Relaxed crystal structures

MnNi2 (P4/mmm), relaxed in r2SCAN:
{"group": "P4/mmm", "cell": {"a": 3.583, "c": 10.648}, "sites": [["Mn", "1a", 0, 0, 0], ["Mn", "1c", 0.5, 0.5, 0], ["Mn", "2g", 0, 0, 0.3349], ["Ni", "2h", 0.5, 0.5, 0.3344], ["Ni", "4i", 0, 0.5, 0.1693], ["Ni", "2e", 0, 0.5, 0.5]]}
